Relaxed structures: P212121 ZnO2H2(001) on P42/mnm SnO2(100)

2 cells of ZnO2H2(001) on 3 of SnO2(100), with [100] along [010]; the film is strained by −0.3% and −5.0% in the plane and +4.0% along its normal. The learned potential PET-MAD placed the film on the substrate, for up to three pairs of terminations. DFT then relaxed up to 6 Å on each side of the interface, with the rest of the substrate held and the rest of the film rigid, and the same atoms of each slab alone.

The interface (40 H, 88 O, 24 Sn and 20 Zn atoms), relaxed in r2SCAN+rVV10:
172
Lattice="0 4.7519 0 -9.6145 0 0 0 0 53.76" pbc="T T F"
O -6.41 1.725 6.689
O -3.206 1.725 6.689
O -0.001 1.725 6.689
Sn -8.013 2.321 7.724
Sn -4.808 2.321 7.724
Sn -1.603 2.321 7.724
O -6.41 3.425 8.583
O -3.205 3.425 8.583
O 0 3.425 8.583
O -8.013 0.973 9.241
O -4.809 0.973 9.241
O -1.604 0.973 9.241
Sn -6.411 0.005 10.125
Sn -3.206 0.005 10.125
Sn -0.001 0.005 10.125
O -8.013 3.822 11.033
O -4.809 3.822 11.033
O -1.604 3.822 11.033
O -6.41 1.451 11.585
O -3.205 1.451 11.585
O 0 1.451 11.585
Sn -8.012 2.376 12.497
Sn -4.807 2.376 12.497
Sn -1.602 2.376 12.497
O -6.41 3.3 13.421
O -3.205 3.3 13.421
O 0 3.3 13.421
O -8.012 0.923 13.95
O -4.807 0.923 13.95
O -1.602 0.923 13.95
Sn -6.41 0 14.873
Sn -3.205 0 14.873
Sn 0 0 14.873
O -8.012 3.828 15.797
O -4.807 3.828 15.797
O -1.602 3.828 15.797
O -6.41 1.452 16.326
O -3.205 1.452 16.326
O 0 1.452 16.326
Sn -8.012 2.376 17.249
Sn -4.807 2.376 17.249
Sn -1.602 2.376 17.249
O -6.41 3.3 18.173
O -3.205 3.3 18.173
O 0 3.3 18.173
O -8.012 0.923 18.702
O -4.807 0.923 18.702
O -1.602 0.923 18.702
Sn -6.41 0 19.625
Sn -3.205 0 19.625
Sn 0 0 19.625
O -7.999 3.808 20.519
O -4.809 3.816 20.536
O -1.613 3.812 20.504
O -9.608 1.417 21.085
O -6.389 1.429 21.126
O -3.237 1.433 21.111
Sn -7.992 2.363 21.988
Sn -1.625 2.382 21.953
Sn -4.81 2.419 22.055
O 0 3.349 22.73
O -6.419 3.376 22.914
O -3.195 3.383 22.895
O -1.568 1.041 23.472
O -8.041 1.017 23.565
O -4.831 1.058 23.616
Sn -0.026 4.635 24.231
Sn -3.154 0.067 24.421
Sn -6.419 4.744 24.477
O -8.09 3.707 25.135
O -1.529 3.863 25.246
O -4.755 3.896 25.351
O -2.899 1.315 26.076
O -6.928 1.111 26.241
H -1.016 2.07 26.737
Zn -8.218 2.595 26.688
Zn -3.837 2.871 26.745
H -2.784 0.658 26.806
H -7.16 0.376 26.876
H -5.799 1.699 27.26
O -0.339 2.121 27.438
O -5.165 2.08 27.913
O -2.781 4.002 27.944
O -7.535 3.892 28.007
H -0.212 0.786 28.619
H -8.275 4.248 28.561
H -3.42 4.296 28.64
H -4.899 0.811 28.808
Zn -1.191 3.316 28.805
Zn -6.019 3.375 29.086
O -0.048 0.098 29.302
O -4.786 0.068 29.468
O -1.387 2.464 30.563
O -6.258 2.495 30.787
Zn -0.258 0.928 31.077
Zn -5.091 0.973 31.14
H -1.279 3.171 31.242
H -2.804 1.847 31.406
H -7.585 1.889 31.445
H -6.118 3.206 31.471
O -8.293 1.519 32.036
O -3.486 1.519 32.036
O -5.9 4.509 32.424
O -1.093 4.509 32.424
H -8.547 2.827 33.049
H -3.74 2.827 33.049
H -5.219 4.205 33.074
H -0.412 4.205 33.074
Zn -7.49 0.324 33.356
Zn -2.683 0.324 33.356
O -8.637 3.538 33.741
O -3.83 3.538 33.741
O -7.325 1.18 35.099
O -2.518 1.18 35.099
Zn -8.488 2.709 35.487
Zn -3.681 2.709 35.487
H -7.475 0.48 35.788
H -2.668 0.48 35.788
H -5.963 1.781 35.805
H -1.155 1.781 35.805
O -5.271 2.151 36.419
O -0.464 2.151 36.419
O -7.66 3.906 36.807
O -2.853 3.906 36.807
H -5.021 0.849 37.452
H -0.214 0.849 37.452
H -8.341 4.212 37.455
H -3.533 4.212 37.455
Zn -6.072 3.345 37.745
Zn -1.264 3.345 37.745
O -4.932 0.134 38.139
O -0.125 0.134 38.139
O -6.23 2.497 39.493
O -1.423 2.497 39.493
Zn -5.077 0.959 39.886
Zn -0.269 0.959 39.886
H -7.602 1.891 40.198
H -2.795 1.891 40.198
H -6.085 3.195 40.186
H -1.278 3.195 40.186
O -8.293 1.519 40.812
O -3.486 1.519 40.812
O -5.9 4.509 41.2
O -1.093 4.509 41.2
H -8.547 2.827 41.826
H -3.74 2.827 41.826
H -5.207 4.16 41.818
H -0.4 4.16 41.818
Zn -7.493 0.309 42.128
Zn -2.686 0.309 42.128
O -8.665 3.53 42.519
O -3.858 3.53 42.519
O -7.319 1.162 43.863
O -2.512 1.162 43.863
Zn -8.499 2.661 44.255
Zn -3.692 2.661 44.255
H -7.514 0.445 44.525
H -2.707 0.445 44.525
H -5.956 1.762 44.689
H -1.149 1.762 44.689
O -5.265 2.16 45.271
O -0.458 2.16 45.271
O -7.71 3.928 45.53
O -2.902 3.928 45.53
Zn -5.979 3.705 46.178
Zn -1.172 3.705 46.178
H -8.401 4.273 46.228
H -3.594 4.273 46.228
H -4.844 0.859 46.739
H -0.037 0.859 46.739
O -9.525 4.704 47.059
O -4.717 4.704 47.059

The strained slab of P212121 ZnO2H2(001) alone (40 H, 40 O and 20 Zn atoms), relaxed in r2SCAN+rVV10:
100
Lattice="0 4.7519 0 -9.6145 0 0 0 0 34.56" pbc="T T F"
O -7.071 1.348 6.821
O -2.264 1.345 6.824
H -7.198 0.433 7.112
H -2.391 0.43 7.12
H -5.948 1.767 7.662
H -1.141 1.765 7.663
Zn -8.335 2.326 7.721
Zn -3.527 2.325 7.721
O -5.258 2.104 8.363
O -0.45 2.103 8.364
O -7.626 3.876 8.622
O -2.818 3.875 8.623
H -8.315 4.271 9.207
H -3.508 4.27 9.207
H -5.068 0.834 9.38
H -0.259 0.834 9.381
Zn -6.052 3.371 9.635
Zn -1.244 3.371 9.635
O -4.879 0.12 10.046
O -0.071 0.12 10.047
O -6.232 2.504 11.37
O -1.425 2.505 11.371
Zn -5.073 0.968 11.783
Zn -0.266 0.968 11.783
H -7.593 1.891 12.104
H -2.786 1.891 12.104
H -6.1 3.208 12.055
H -1.292 3.21 12.055
O -8.289 1.539 12.716
O -3.482 1.539 12.716
O -5.896 4.529 13.104
O -1.088 4.529 13.104
H -8.543 2.846 13.729
H -3.736 2.846 13.729
H -5.215 4.224 13.754
H -0.408 4.224 13.754
Zn -7.486 0.344 14.036
Zn -2.678 0.344 14.036
O -8.633 3.558 14.421
O -3.826 3.558 14.421
O -7.321 1.199 15.779
O -2.513 1.199 15.779
Zn -8.484 2.729 16.167
Zn -3.676 2.729 16.167
H -7.471 0.5 16.468
H -2.664 0.5 16.468
H -5.958 1.8 16.485
H -1.151 1.8 16.485
O -5.267 2.171 17.099
O -0.46 2.171 17.099
O -7.655 3.926 17.487
O -2.848 3.926 17.487
H -5.017 0.869 18.132
H -0.21 0.869 18.132
H -8.336 4.232 18.135
H -3.529 4.232 18.135
Zn -6.067 3.365 18.425
Zn -1.26 3.365 18.425
O -4.928 0.154 18.819
O -0.121 0.154 18.819
O -6.226 2.517 20.173
O -1.419 2.517 20.173
Zn -5.072 0.979 20.566
Zn -0.265 0.979 20.566
H -7.598 1.91 20.878
H -2.791 1.91 20.878
H -6.08 3.215 20.866
H -1.273 3.215 20.866
O -8.289 1.539 21.492
O -3.482 1.539 21.492
O -5.896 4.529 21.88
O -1.088 4.529 21.88
H -8.543 2.846 22.506
H -3.736 2.846 22.506
H -5.203 4.18 22.498
H -0.395 4.18 22.498
Zn -7.489 0.329 22.808
Zn -2.681 0.329 22.808
O -8.661 3.55 23.199
O -3.854 3.55 23.199
O -7.315 1.182 24.543
O -2.508 1.182 24.543
Zn -8.495 2.681 24.935
Zn -3.688 2.681 24.935
H -7.51 0.465 25.205
H -2.703 0.465 25.205
H -5.952 1.781 25.369
H -1.145 1.781 25.369
O -5.261 2.18 25.951
O -0.454 2.18 25.951
O -7.705 3.947 26.21
O -2.898 3.947 26.21
Zn -5.975 3.725 26.858
Zn -1.167 3.725 26.858
H -8.397 4.293 26.908
H -3.59 4.293 26.908
H -4.84 0.878 27.419
H -0.033 0.878 27.419
O -9.52 4.724 27.739
O -4.713 4.724 27.739
